Relaxed structures: K2Ag

In K2Ag, every Ag atom was replaced by Cu or Cd. Each began in the structure of K2Ag, and the atoms and the lattice relaxed within its symmetry.

K2Ag (P6/mmm), unstable to distortion according to a learned potential, relaxed in r2SCAN (our DFT code):
{"group": "P6/mmm", "cell": {"a": 5.859, "c": 3.826}, "sites": [["Ag", "1b", 0, 0, 0.5], ["K", "2c", "1/3", "2/3", 0]]}

K2Ag (P6/mmm), unstable to distortion according to a learned potential, relaxed in PBEsol (our DFT code):
{"group": "P6/mmm", "cell": {"a": 5.797, "c": 3.73}, "sites": [["Ag", "1b", 0, 0, 0.5], ["K", "2c", "1/3", "2/3", 0]]}

K2Ag (P6/mmm), unstable to distortion according to a learned potential, relaxed in r2SCAN+SOC (our DFT code):
{"group": "P6/mmm", "cell": {"a": 5.858, "c": 3.824}, "sites": [["Ag", "1b", 0, 0, 0.5], ["K", "2c", "1/3", "2/3", 0]]}

K2Ag (P6/mmm), unstable to distortion according to a learned potential, relaxed in HSE06 (our DFT code):
{"group": "P6/mmm", "cell": {"a": 6.049, "c": 3.922}, "sites": [["Ag", "1b", 0, 0, 0.5], ["K", "2c", "1/3", "2/3", 0]]}

K2Ag (P6/mmm), unstable to distortion according to a learned potential, relaxed in LDA (CP2K):
{"group": "P6/mmm", "cell": {"a": 5.598, "c": 3.593}, "sites": [["Ag", "1b", 0, 0, 0.5], ["K", "2c", "1/3", "2/3", 0]]}

K2Cu (P6/mmm), unstable to distortion according to a learned potential, relaxed in PBEsol (our DFT code):
{"group": "P6/mmm", "cell": {"a": 5.698, "c": 3.673}, "sites": [["Cu", "1b", 0, 0, 0.5], ["K", "2c", "1/3", "2/3", 0]]}

K2Cu (P6/mmm), unstable to distortion according to a learned potential, relaxed in r2SCAN+SOC (our DFT code):
{"group": "P6/mmm", "cell": {"a": 5.748, "c": 3.766}, "sites": [["Cu", "1b", 0, 0, 0.5], ["K", "2c", "1/3", "2/3", 0]]}

K2Cu (P6/mmm), unstable to distortion according to a learned potential, relaxed in HSE06 (our DFT code):
{"group": "P6/mmm", "cell": {"a": 5.965, "c": 3.88}, "sites": [["Cu", "1b", 0, 0, 0.5], ["K", "2c", "1/3", "2/3", 0]]}

K2Cu (P6/mmm), unstable to distortion according to a learned potential, relaxed in LDA (CP2K):
{"group": "P6/mmm", "cell": {"a": 5.515, "c": 3.582}, "sites": [["Cu", "1b", 0, 0, 0.5], ["K", "2c", "1/3", "2/3", 0]]}

K2Cd (P6/mmm), unstable to distortion according to a learned potential, relaxed in PBEsol (our DFT code):
{"group": "P6/mmm", "cell": {"a": 6.207, "c": 3.715}, "sites": [["Cd", "1b", 0, 0, 0.5], ["K", "2c", "1/3", "2/3", 0]]}

K2Cd (P6/mmm), unstable to distortion according to a learned potential, relaxed in r2SCAN+SOC (our DFT code):
{"group": "P6/mmm", "cell": {"a": 6.263, "c": 3.757}, "sites": [["Cd", "1b", 0, 0, 0.5], ["K", "2c", "1/3", "2/3", 0]]}

K2Cd (P6/mmm), unstable to distortion according to a learned potential, relaxed in HSE06 (our DFT code):
{"group": "P6/mmm", "cell": {"a": 6.435, "c": 3.809}, "sites": [["Cd", "1b", 0, 0, 0.5], ["K", "2c", "1/3", "2/3", 0]]}

K2Cd (P6/mmm), unstable to distortion according to a learned potential, relaxed in LDA (CP2K):
{"group": "P6/mmm", "cell": {"a": 5.994, "c": 3.636}, "sites": [["Cd", "1b", 0, 0, 0.5], ["K", "2c", "1/3", "2/3", 0]]}

K2Cd (P6/mmm), held on the lattice of K2Ag, relaxed in r2SCAN (our DFT code):
{"group": "P6/mmm", "cell": {"a": 5.859, "c": 3.826}, "sites": [["Cd", "1b", 0, 0, 0.5], ["K", "2c", "1/3", "2/3", 0]]}

K2Cd (P6/mmm), held on the lattice of K2Ag, relaxed in PBEsol (our DFT code):
{"group": "P6/mmm", "cell": {"a": 5.797, "c": 3.73}, "sites": [["Cd", "1b", 0, 0, 0.5], ["K", "2c", "1/3", "2/3", 0]]}

K2Cd (P6/mmm), held on the lattice of K2Ag, relaxed in r2SCAN+SOC (our DFT code):
{"group": "P6/mmm", "cell": {"a": 5.858, "c": 3.824}, "sites": [["Cd", "1b", 0, 0, 0.5], ["K", "2c", "1/3", "2/3", 0]]}

K2Cd (P6/mmm), held on the lattice of K2Ag, relaxed in HSE06 (our DFT code):
{"group": "P6/mmm", "cell": {"a": 6.049, "c": 3.922}, "sites": [["Cd", "1b", 0, 0, 0.5], ["K", "2c", "1/3", "2/3", 0]]}

K2Cd (P6/mmm), held on the lattice of K2Ag, relaxed in LDA (CP2K):
{"group": "P6/mmm", "cell": {"a": 5.598, "c": 3.593}, "sites": [["Cd", "1b", 0, 0, 0.5], ["K", "2c", "1/3", "2/3", 0]]}
